Relaxed structures from a DFT study of the aqueous oxidation of the Ge-H bond of GeH(GeH3)2-H (a cluster model of germanium) by H2O2 with F⁻; 3 further explicit waters, its parts already together, one-step oxidation

They can include metastable forms and fragments. Learned potentials proposed many of the starting structures.

The reactants' complex (1 F, 3 Ge, 16 H and 5 O atoms, charge -1, singlet), relaxed in B3LYP-D4 in a continuum of water:
25
pbc="F F F"
Ge -0.404 2.237 1.767
Ge -1.303 0.006 1.392
Ge -3.084 0.072 -0.268
H -1.883 -0.526 2.724
O 0.383 -2.245 -2.894
O -0.74 -1.481 -2.398
F 2.496 -0.084 -0.486
O 3.105 0.387 1.997
O 1.783 -2.544 -0.63
O 0.542 0.814 -1.887
H 0.704 2.235 2.844
H 0.195 2.819 0.469
H -1.523 3.187 2.244
H -0.184 -0.964 0.96
H -2.616 0.766 -1.562
H -3.584 -1.343 -0.626
H -4.28 0.872 0.292
H 0.899 -2.439 -2.058
H -0.329 -0.585 -2.22
H 2.847 0.233 1.046
H 2.404 0.951 2.355
H 2.082 -1.589 -0.533
H 1.164 -2.683 0.103
H 0.014 1.393 -1.316
H 1.31 0.511 -1.316

The products' complex (1 F, 3 Ge, 16 H and 5 O atoms, charge -1, singlet), relaxed in B3LYP-D4 in a continuum of water:
25
pbc="F F F"
Ge 1.759 1.765 -1.166
Ge 1.664 -0.676 -1.07
Ge 0.295 -1.681 -2.825
H 1.127 0.007 1.754
O 1.157 0.761 2.405
O 1.005 -1.193 0.563
F -1.503 -1.736 0.418
O -1.398 1.787 1.934
O -2.316 -0.838 2.768
O -2.037 0.616 -0.52
H 0.349 2.38 -1.078
H 2.39 2.193 -2.509
H 2.617 2.34 -0.021
H 3.096 -1.262 -1.073
H 1.061 -1.623 -4.164
H -1.033 -0.92 -2.993
H -0.015 -3.156 -2.498
H 1.133 0.34 3.277
H 0.028 -1.42 0.506
H -0.472 1.493 2.098
H -1.603 1.462 1.027
H -2.027 -1.241 1.909
H -2.088 0.107 2.651
H -1.842 -0.317 -0.218
H -1.349 0.813 -1.173
